Relaxed structures from a DFT study of Hf(OEt)4 adsorbed on amorphous Al2O3 with 7.2 OH per nm²

They can include metastable forms and reference structures, such as a clean host or a free molecule. Learned potentials proposed many of the starting structures, and made any amorphous part.

A slab (Al72C8H48HfO126), relaxed in r2SCAN+rVV10 with the first 104 atoms held:
255
Lattice="14.9465 0 0 -0.4733 14.8365 0 0 0 36" pbc="T T F"
H 10.179 3.767 5
H 2.469 11.185 5
H 1.038 0.044 5.199
H 8.275 7.462 5.199
H 3.041 3.541 5.731
H 10.277 10.959 5.731
O 0.355 0.411 5.761
O 10.582 3.503 5.829
O 7.592 7.829 5.761
O 2.872 10.921 5.829
H 12.92 3.476 6.071
H 5.21 10.895 6.071
O 3.419 3.941 6.52
O 10.655 11.36 6.52
H 5.532 0.909 6.611
H 12.769 8.327 6.611
O 12.959 4.206 6.703
H 6.51 6.627 6.696
O 5.249 11.624 6.703
H 13.746 14.045 6.696
O 0.907 3.279 6.923
O 9.609 5.759 6.856
O 8.144 10.697 6.923
O 1.899 13.177 6.856
O 2.869 1.349 7.008
O 5.553 1.782 7.013
O 10.105 8.767 7.008
O 12.79 9.2 7.013
O 9.796 0.95 7.106
Al 0.861 1.464 7.097
Al 9.611 2.621 7.104
O 7.967 3.343 7.13
Al 11.228 4.802 7.081
O 2.086 8.368 7.106
Al 8.097 8.883 7.097
Al 1.901 10.039 7.104
O 0.257 10.761 7.13
Al 3.518 12.22 7.081
O 6.423 5.827 7.281
O 13.659 13.245 7.281
Al 8.091 5.105 7.485
Al 0.382 12.523 7.485
Al 4.02 2.601 7.626
O 11.853 6.381 7.639
Al 11.257 10.019 7.626
O 4.143 13.8 7.639
O 14.057 1.818 7.656
O 6.348 9.236 7.656
Al 2.06 4.405 7.78
Al 10.14 7.227 7.85
Al 9.296 11.824 7.78
Al 2.43 14.646 7.85
Al 14.329 3.701 7.858
Al 6.62 11.12 7.858
O 3.364 5.818 8.201
O 10.601 13.236 8.201
Al 6.812 2.434 8.336
O 10.482 3.667 8.326
Al 14.049 9.853 8.336
O 2.772 11.086 8.326
Al 10.332 0.011 8.432
O 1.192 0.202 8.424
Al 2.622 7.429 8.432
O 8.428 7.62 8.424
O 5.396 3.583 8.509
O 0.506 5.039 8.528
Al 5.085 5.312 8.5
O 12.633 11.001 8.509
O 7.743 12.458 8.528
Al 12.322 12.73 8.5
O 2.82 3.28 8.972
O 10.057 10.698 8.972
Al 12.64 7.015 9.114
Al 4.93 14.433 9.114
O 6.635 0.832 9.174
Al 13.199 1.683 9.16
O 8.344 5.219 9.245
O 13.872 8.251 9.174
Al 5.489 9.102 9.16
O 0.634 12.637 9.245
O 11.574 0.961 9.329
O 3.864 8.38 9.329
O 13.266 3.426 9.36
O 5.556 10.844 9.36
O 3.74 0.205 9.503
O 10.977 7.623 9.503
O 8.234 2.634 9.619
O 0.524 10.053 9.619
Al 7.493 6.851 9.739
O 1.411 7.275 9.674
Al -0.216 14.27 9.739
O 8.648 14.694 9.674
Al 9.451 3.925 9.782
Al 1.741 11.344 9.782
O 5.783 6.028 9.955
O 13.02 13.446 9.955
O 13.334 5.786 10.122
O 5.624 13.205 10.122
Al 0.323 5.853 10.183
Al 7.559 13.271 10.183
O 14.385 0.993 10.252
O 6.675 8.411 10.252
Al 7.978 1.094 10.604
Al 0.268 8.512 10.604
Al 2.665 3.538 10.646
Al 9.892 10.98 10.645
Al 12.509 4.33 10.701
Al 4.809 11.751 10.711
O 3.004 11.91 10.922
O 10.703 4.46 10.956
Al 2.934 0.389 11.091
Al 11.044 0.916 11.083
Al 10.174 7.835 11.089
Al 3.336 8.325 11.076
O 1.126 4.364 11.193
O 8.616 6.935 11.214
O 8.361 11.803 11.211
O 0.889 14.38 11.218
O 3.999 4.333 11.508
O 11.251 11.751 11.504
O 9.547 1.7 11.569
O 2.844 2.079 11.573
O 0.135 6.917 11.615
O 1.837 9.114 11.566
O 4.654 9.441 11.639
O 10.062 9.526 11.581
O 7.388 14.339 11.616
O 6.602 1.694 11.738
O 12.359 2.034 11.671
Al 5.177 5.749 11.69
Al 12.419 13.177 11.683
O 13.914 9.112 11.814
Al 13.957 1.234 11.899
Al 6.252 8.654 11.895
O 3.708 6.908 12.064
O 10.95 14.331 12.06
O 11.389 7.212 12.172
O 6.633 4.765 12.324
O 13.899 12.196 12.325
O 3.604 14.555 12.26
O 12.69 4.526 12.513
O 6.218 7.069 12.542
O 5.012 11.957 12.508
O 13.457 14.476 12.52
Al 7.809 6.287 12.713
Al 0.12 13.717 12.73
Al 5.407 0.77 12.763
Al 6.631 3.099 12.819
Al 10.823 4.845 12.815
Al 12.659 8.205 12.799
Al 13.847 10.552 12.803
Al 3.174 12.366 12.789
Al 0.677 3.834 12.871
Al 7.884 11.279 12.896
O 14.477 2.505 12.97
O 6.766 9.927 12.955
Al 10.88 10.841 13.045
Al 3.67 3.436 13.055
Al 9.477 2.045 13.315
O 9.096 5.154 13.34
Al 0.328 6.869 13.319
Al 1.839 9.473 13.304
Al 7.559 14.29 13.318
Al 4.821 10.245 13.371
O 3.074 10.654 13.448
O 1.494 12.744 13.353
O 5.048 2.437 13.499
Al 12.553 2.781 13.463
O 10.791 3.166 13.544
O 12.3 9.883 13.497
H 8.67 4.241 13.647
O 8.066 2.921 13.78
O 2.052 3.112 13.78
O 0.096 5.196 13.797
O 0.39 10.412 13.801
O 9.269 10.536 13.79
O 9.488 0.324 13.878
O 3.959 5.079 13.922
Al 3.486 6.978 13.939
O 13.621 7.216 13.929
O 8.564 7.462 13.917
O 1.748 7.77 13.867
H 0.793 11.337 13.873
O 11.174 12.491 13.913
O 7.35 12.63 13.876
Al 10.725 14.39 13.929
O 5.922 14.682 13.883
O 1.156 0.068 14.051
Al 13.151 5.432 14.092
O 12.296 1.086 14.18
O 4.481 8.552 14.155
O 11.376 5.757 14.33
Al 5.538 12.945 14.423
O 3.713 13.065 14.48
Al 1.521 1.662 14.694
Al 8.738 9.056 14.656
Al 2.104 13.902 14.719
O 13.105 3.791 14.945
H 3.99 5.027 14.894
Al 9.855 6.523 14.865
O 5.325 11.077 14.938
H 11.187 12.448 14.886
H 12.524 0.994 15.115
H 4.438 8.693 15.114
O 3.033 0.815 15.299
H 13.922 3.428 15.348
O 10.253 8.306 15.373
H 6.106 10.66 15.381
H 3.838 1.103 15.733
O 3.475 6.654 15.686
O 10.818 14.104 15.699
O 7.549 9.616 15.785
O 0.41 2.315 15.857
H 10.737 8.56 16.159
H 1.221 8.921 16.201
O 1.84 12.973 16.199
O 5.511 13.286 16.231
O 9.181 5.874 16.3
H 3.021 7.247 16.285
O 2.836 10.18 16.329
H 10.137 14.471 16.262
H 7.399 14.081 16.373
H 9.285 4.952 16.531
H 7.256 9.041 16.495
H 0.191 1.836 16.656
Hf 3.831 11.877 16.67
C 1.621 9.704 16.863
H 0.876 10.512 16.879
C 6.723 13.446 16.963
H 7.203 12.468 17.091
H 1.561 13.282 17.064
O 5.208 10.945 17.719
H 5.389 8.904 17.841
H 6.445 0.216 18.184
H 2.532 8.328 18.265
C 1.796 9.137 18.26
C 6.464 14.085 18.306
O 3.091 12.583 18.366
C 5.418 9.801 18.486
H 7.567 10.029 18.51
H 0.85 8.744 18.64
H 7.403 14.24 18.843
H 2.147 9.913 18.942
H 5.826 13.441 18.911
H 4.608 9.667 19.217
C 6.748 9.879 19.217
C 3.397 12.484 19.732
H 6.936 8.966 19.786
H 6.747 10.725 19.907
H 4.419 12.102 19.865
H 3.915 14.565 19.973
H 2.721 11.757 20.203
H 2.22 14.194 20.314
C 3.243 13.829 20.417
H 3.473 13.749 21.482

A slab (Al72C8H48HfO126), relaxed in r2SCAN+rVV10 with the first 104 atoms held:
255
Lattice="14.9465 0 0 -0.4733 14.8365 0 0 0 36" pbc="T T F"
H 10.179 3.767 5
H 2.469 11.185 5
H 1.038 0.044 5.199
H 8.275 7.462 5.199
H 3.041 3.541 5.731
H 10.277 10.959 5.731
O 0.355 0.411 5.761
O 10.582 3.503 5.829
O 7.592 7.829 5.761
O 2.872 10.921 5.829
H 12.92 3.476 6.071
H 5.21 10.895 6.071
O 3.419 3.941 6.52
O 10.655 11.36 6.52
H 5.532 0.909 6.611
H 12.769 8.327 6.611
O 12.959 4.206 6.703
H 6.51 6.627 6.696
O 5.249 11.624 6.703
H 13.746 14.045 6.696
O 0.907 3.279 6.923
O 9.609 5.759 6.856
O 8.144 10.697 6.923
O 1.899 13.177 6.856
O 2.869 1.349 7.008
O 5.553 1.782 7.013
O 10.105 8.767 7.008
O 12.79 9.2 7.013
O 9.796 0.95 7.106
Al 0.861 1.464 7.097
Al 9.611 2.621 7.104
O 7.967 3.343 7.13
Al 11.228 4.802 7.081
O 2.086 8.368 7.106
Al 8.097 8.883 7.097
Al 1.901 10.039 7.104
O 0.257 10.761 7.13
Al 3.518 12.22 7.081
O 6.423 5.827 7.281
O 13.659 13.245 7.281
Al 8.091 5.105 7.485
Al 0.382 12.523 7.485
Al 4.02 2.601 7.626
O 11.853 6.381 7.639
Al 11.257 10.019 7.626
O 4.143 13.8 7.639
O 14.057 1.818 7.656
O 6.348 9.236 7.656
Al 2.06 4.405 7.78
Al 10.14 7.227 7.85
Al 9.296 11.824 7.78
Al 2.43 14.646 7.85
Al 14.329 3.701 7.858
Al 6.62 11.12 7.858
O 3.364 5.818 8.201
O 10.601 13.236 8.201
Al 6.812 2.434 8.336
O 10.482 3.667 8.326
Al 14.049 9.853 8.336
O 2.772 11.086 8.326
Al 10.332 0.011 8.432
O 1.192 0.202 8.424
Al 2.622 7.429 8.432
O 8.428 7.62 8.424
O 5.396 3.583 8.509
O 0.506 5.039 8.528
Al 5.085 5.312 8.5
O 12.633 11.001 8.509
O 7.743 12.458 8.528
Al 12.322 12.73 8.5
O 2.82 3.28 8.972
O 10.057 10.698 8.972
Al 12.64 7.015 9.114
Al 4.93 14.433 9.114
O 6.635 0.832 9.174
Al 13.199 1.683 9.16
O 8.344 5.219 9.245
O 13.872 8.251 9.174
Al 5.489 9.102 9.16
O 0.634 12.637 9.245
O 11.574 0.961 9.329
O 3.864 8.38 9.329
O 13.266 3.426 9.36
O 5.556 10.844 9.36
O 3.74 0.205 9.503
O 10.977 7.623 9.503
O 8.234 2.634 9.619
O 0.524 10.053 9.619
Al 7.493 6.851 9.739
O 1.411 7.275 9.674
Al -0.216 14.27 9.739
O 8.648 14.694 9.674
Al 9.451 3.925 9.782
Al 1.741 11.344 9.782
O 5.783 6.028 9.955
O 13.02 13.446 9.955
O 13.334 5.786 10.122
O 5.624 13.205 10.122
Al 0.323 5.853 10.183
Al 7.559 13.271 10.183
O 14.385 0.993 10.252
O 6.675 8.411 10.252
Al 7.978 1.094 10.604
Al 0.268 8.512 10.604
Al 2.664 3.535 10.645
Al 9.895 10.981 10.644
Al 12.509 4.329 10.702
Al 4.806 11.751 10.711
O 3 11.904 10.93
O 10.704 4.462 10.956
Al 2.936 0.387 11.094
Al 11.046 0.918 11.083
Al 10.175 7.835 11.088
Al 3.329 8.327 11.075
O 1.125 4.365 11.19
O 8.618 6.935 11.213
O 8.364 11.802 11.211
O 0.894 14.375 11.212
O 4 4.331 11.499
O 11.254 11.751 11.504
O 9.548 1.701 11.569
O 2.848 2.077 11.573
O 0.138 6.917 11.616
O 1.832 9.115 11.58
O 4.647 9.443 11.639
O 10.069 9.526 11.579
O 7.389 14.339 11.616
O 6.602 1.688 11.741
O 12.36 2.038 11.669
Al 5.18 5.745 11.688
Al 12.418 13.179 11.681
O 13.904 9.109 11.803
Al 13.957 1.236 11.9
Al 6.244 8.65 11.895
O 3.707 6.909 12.057
O 10.952 14.333 12.06
O 11.386 7.206 12.173
O 6.638 4.76 12.317
O 13.9 12.198 12.319
O 3.6 14.549 12.272
O 12.692 4.531 12.515
O 6.222 7.061 12.534
O 5.004 11.958 12.51
O 13.459 14.477 12.518
Al 7.813 6.286 12.711
Al 0.123 13.72 12.722
Al 5.408 0.767 12.771
Al 6.634 3.096 12.817
Al 10.826 4.853 12.815
Al 12.657 8.202 12.797
Al 13.837 10.551 12.787
Al 3.177 12.359 12.799
Al 0.676 3.84 12.868
O 6.765 9.928 12.946
Al 7.888 11.275 12.895
O 14.478 2.511 12.968
Al 3.676 3.435 13.048
Al 10.877 10.836 13.043
Al 9.48 2.047 13.314
O 9.099 5.155 13.341
Al 0.332 6.869 13.319
Al 1.832 9.474 13.323
Al 7.563 14.291 13.318
Al 4.827 10.243 13.371
O 1.495 12.745 13.361
O 5.052 2.436 13.498
Al 12.554 2.786 13.464
O 10.793 3.17 13.543
O 12.298 9.881 13.494
O 3.077 10.645 13.474
H 8.673 4.241 13.647
O 8.069 2.921 13.779
O 2.055 3.129 13.772
O 0.097 5.199 13.8
O 0.376 10.412 13.788
O 9.269 10.525 13.788
O 9.492 0.326 13.877
O 3.983 5.079 13.905
Al 3.498 6.977 13.928
O 13.625 7.219 13.927
O 8.561 7.461 13.921
O 1.76 7.764 13.874
H 0.784 11.333 13.856
O 11.167 12.488 13.912
O 7.359 12.629 13.87
Al 10.727 14.391 13.929
O 5.924 14.676 13.889
O 1.169 0.091 14.014
Al 13.152 5.436 14.096
O 4.527 8.536 14.14
O 12.3 1.089 14.178
O 11.377 5.763 14.334
Al 5.557 12.939 14.437
O 3.718 13.066 14.511
Al 1.531 1.674 14.681
Al 8.728 9.054 14.669
Al 2.106 13.932 14.7
O 13.107 3.793 14.947
H 4.022 5.035 14.877
Al 9.85 6.519 14.871
O 5.321 11.081 14.924
H 11.172 12.442 14.885
H 12.565 0.984 15.1
H 4.718 8.545 15.088
O 3.064 0.839 15.245
H 13.922 3.43 15.353
O 10.236 8.302 15.396
H 6.082 10.65 15.388
H 3.856 1.127 15.702
O 3.53 6.653 15.676
O 10.823 14.095 15.696
O 7.525 9.642 15.761
O 0.423 2.308 15.855
H 0.681 8.385 16.098
H 10.718 8.55 16.184
O 5.557 13.243 16.245
O 9.178 5.855 16.3
H 2.981 7.16 16.274
H 1.198 12.405 16.318
O 1.793 13.159 16.258
H 10.19 14.52 16.274
O 2.337 10.51 16.359
H 7.534 13.786 16.437
H 9.284 4.931 16.522
H 7.264 9.198 16.57
Hf 3.782 11.906 16.624
H 0.242 1.823 16.661
H -0.118 9.66 17.021
C 6.767 13.237 17.002
C 0.669 8.904 17.058
H 7.122 12.204 17.111
C 2.013 9.552 17.339
H 2.806 8.789 17.389
O 4.967 10.564 17.485
H 0.418 8.182 17.839
H 3.072 0.302 17.95
H 6.727 0.081 18.245
H 6.326 8.413 18.348
H 1.987 10.017 18.338
O 3.435 12.605 18.395
C 6.569 13.878 18.356
H 7.282 9.886 18.653
C 5.148 10.163 18.818
H 1.524 13.136 18.919
H 5.804 13.346 18.922
H 7.504 13.859 18.921
C 3.273 0.025 18.987
C 6.401 9.318 18.959
H 4.305 0.285 19.227
H 4.279 9.584 19.163
C 2.564 13.375 19.176
H 5.211 11.046 19.469
H 2.612 0.606 19.635
H 6.546 9.003 19.995
H 2.711 13.105 20.23

A slab (Al72C8H48HfO126), relaxed in r2SCAN+rVV10 with the first 104 atoms held:
255
Lattice="14.9465 0 0 -0.4733 14.8365 0 0 0 36" pbc="T T F"
H 10.179 3.767 5
H 2.469 11.185 5
H 1.038 0.044 5.199
H 8.275 7.462 5.199
H 3.041 3.541 5.731
H 10.277 10.959 5.731
O 0.355 0.411 5.761
O 10.582 3.503 5.829
O 7.592 7.829 5.761
O 2.872 10.921 5.829
H 12.92 3.476 6.071
H 5.21 10.895 6.071
O 3.419 3.941 6.52
O 10.655 11.36 6.52
H 5.532 0.909 6.611
H 12.769 8.327 6.611
O 12.959 4.206 6.703
H 6.51 6.627 6.696
O 5.249 11.624 6.703
H 13.746 14.045 6.696
O 0.907 3.279 6.923
O 9.609 5.759 6.856
O 8.144 10.697 6.923
O 1.899 13.177 6.856
O 2.869 1.349 7.008
O 5.553 1.782 7.013
O 10.105 8.767 7.008
O 12.79 9.2 7.013
O 9.796 0.95 7.106
Al 0.861 1.464 7.097
Al 9.611 2.621 7.104
O 7.967 3.343 7.13
Al 11.228 4.802 7.081
O 2.086 8.368 7.106
Al 8.097 8.883 7.097
Al 1.901 10.039 7.104
O 0.257 10.761 7.13
Al 3.518 12.22 7.081
O 6.423 5.827 7.281
O 13.659 13.245 7.281
Al 8.091 5.105 7.485
Al 0.382 12.523 7.485
Al 4.02 2.601 7.626
O 11.853 6.381 7.639
Al 11.257 10.019 7.626
O 4.143 13.8 7.639
O 14.057 1.818 7.656
O 6.348 9.236 7.656
Al 2.06 4.405 7.78
Al 10.14 7.227 7.85
Al 9.296 11.824 7.78
Al 2.43 14.646 7.85
Al 14.329 3.701 7.858
Al 6.62 11.12 7.858
O 3.364 5.818 8.201
O 10.601 13.236 8.201
Al 6.812 2.434 8.336
O 10.482 3.667 8.326
Al 14.049 9.853 8.336
O 2.772 11.086 8.326
Al 10.332 0.011 8.432
O 1.192 0.202 8.424
Al 2.622 7.429 8.432
O 8.428 7.62 8.424
O 5.396 3.583 8.509
O 0.506 5.039 8.528
Al 5.085 5.312 8.5
O 12.633 11.001 8.509
O 7.743 12.458 8.528
Al 12.322 12.73 8.5
O 2.82 3.28 8.972
O 10.057 10.698 8.972
Al 12.64 7.015 9.114
Al 4.93 14.433 9.114
O 6.635 0.832 9.174
Al 13.199 1.683 9.16
O 8.344 5.219 9.245
O 13.872 8.251 9.174
Al 5.489 9.102 9.16
O 0.634 12.637 9.245
O 11.574 0.961 9.329
O 3.864 8.38 9.329
O 13.266 3.426 9.36
O 5.556 10.844 9.36
O 3.74 0.205 9.503
O 10.977 7.623 9.503
O 8.234 2.634 9.619
O 0.524 10.053 9.619
Al 7.493 6.851 9.739
O 1.411 7.275 9.674
Al -0.216 14.27 9.739
O 8.648 14.694 9.674
Al 9.451 3.925 9.782
Al 1.741 11.344 9.782
O 5.783 6.028 9.955
O 13.02 13.446 9.955
O 13.334 5.786 10.122
O 5.624 13.205 10.122
Al 0.323 5.853 10.183
Al 7.559 13.271 10.183
O 14.385 0.993 10.252
O 6.675 8.411 10.252
Al 7.978 1.094 10.604
Al 0.268 8.512 10.604
Al 2.663 3.536 10.645
Al 9.895 10.981 10.644
Al 12.509 4.329 10.702
Al 4.807 11.75 10.713
O 3 11.903 10.932
O 10.704 4.462 10.956
Al 2.936 0.387 11.093
Al 11.046 0.918 11.083
Al 10.175 7.835 11.088
Al 3.331 8.329 11.074
O 1.125 4.366 11.189
O 8.619 6.936 11.213
O 8.365 11.802 11.21
O 0.893 14.375 11.212
O 3.999 4.333 11.499
O 11.255 11.751 11.504
O 9.548 1.702 11.569
O 2.847 2.077 11.573
O 0.137 6.917 11.616
O 1.833 9.116 11.577
O 4.647 9.446 11.64
O 10.069 9.527 11.579
O 7.39 14.34 11.615
O 6.602 1.69 11.739
O 12.36 2.039 11.669
Al 5.18 5.745 11.688
Al 12.419 13.179 11.682
O 13.906 9.11 11.805
Al 13.957 1.237 11.9
Al 6.244 8.652 11.896
O 3.707 6.91 12.057
O 10.952 14.333 12.06
O 11.387 7.206 12.173
O 6.638 4.761 12.317
O 13.901 12.198 12.321
O 3.6 14.55 12.271
O 12.692 4.532 12.515
O 6.222 7.063 12.534
O 5.003 11.96 12.514
O 13.459 14.478 12.519
Al 7.813 6.287 12.711
Al 0.124 13.721 12.724
Al 5.408 0.768 12.768
Al 6.635 3.097 12.816
Al 10.826 4.854 12.815
Al 12.658 8.203 12.797
Al 13.838 10.552 12.789
Al 3.176 12.359 12.802
Al 0.675 3.842 12.867
O 6.765 9.928 12.948
Al 7.89 11.274 12.894
O 14.478 2.511 12.968
Al 3.677 3.438 13.048
Al 10.878 10.836 13.043
Al 9.481 2.048 13.314
O 9.099 5.157 13.341
Al 0.332 6.87 13.319
Al 1.831 9.474 13.319
Al 7.564 14.292 13.316
Al 4.827 10.243 13.377
O 1.495 12.746 13.365
O 5.052 2.438 13.497
Al 12.554 2.787 13.464
O 10.794 3.171 13.543
O 12.298 9.881 13.494
O 3.076 10.644 13.478
H 8.673 4.242 13.647
O 8.069 2.922 13.779
O 2.055 3.133 13.77
O 0.097 5.2 13.8
O 0.377 10.412 13.791
O 9.271 10.525 13.788
O 9.493 0.327 13.877
O 3.985 5.081 13.904
Al 3.497 6.978 13.928
O 13.625 7.22 13.928
O 8.56 7.462 13.922
O 1.759 7.766 13.873
H 0.784 11.333 13.861
O 11.168 12.488 13.911
O 7.36 12.629 13.866
Al 10.727 14.391 13.929
O 5.925 14.678 13.883
O 1.169 0.093 14.015
Al 13.152 5.436 14.096
O 4.529 8.535 14.141
O 12.3 1.09 14.178
O 11.376 5.764 14.334
Al 5.558 12.939 14.428
O 3.72 13.07 14.512
Al 1.531 1.677 14.678
Al 8.727 9.055 14.67
Al 2.107 13.936 14.702
O 13.107 3.794 14.947
H 4.024 5.037 14.877
Al 9.85 6.519 14.872
O 5.32 11.084 14.929
H 11.175 12.443 14.885
H 12.566 0.985 15.1
H 4.729 8.538 15.088
O 3.068 0.846 15.236
H 13.922 3.431 15.353
O 10.234 8.302 15.398
H 6.083 10.654 15.392
H 3.863 1.137 15.686
O 3.526 6.654 15.675
O 10.823 14.095 15.696
O 7.525 9.648 15.761
O 0.425 2.312 15.854
H 0.732 8.397 16.114
H 10.718 8.551 16.186
O 5.577 13.257 16.234
O 9.178 5.854 16.3
H 2.979 7.161 16.273
H 1.218 12.411 16.336
O 1.799 13.176 16.266
H 10.19 14.518 16.274
O 2.352 10.543 16.4
H 7.546 13.83 16.398
H 9.284 4.931 16.521
H 7.289 9.233 16.593
Hf 3.799 11.94 16.641
H 0.245 1.826 16.66
H 7.177 12.224 17.04
C 6.802 13.253 16.965
C 0.725 8.892 17.086
H -0.077 9.635 17.079
H 2.867 8.809 17.387
C 2.06 9.559 17.364
O 4.984 10.609 17.515
H 3.134 0.378 17.901
H 0.498 8.147 17.853
H 6.77 0.058 18.261
C 6.626 13.856 18.339
H 6.541 8.598 18.446
H 2.039 10.003 18.372
O 3.468 12.679 18.399
H 7.333 10.176 18.696
C 3.359 0.125 18.939
C 5.181 10.23 18.852
H 1.577 13.258 18.943
H 5.878 13.304 18.908
H 7.573 13.833 18.883
C 6.516 9.528 19.023
H 4.403 0.368 19.143
H 4.374 9.558 19.178
C 2.626 13.485 19.175
H 5.132 11.115 19.502
H 2.729 0.738 19.588
H 6.688 9.266 20.07
H 2.789 13.242 20.233
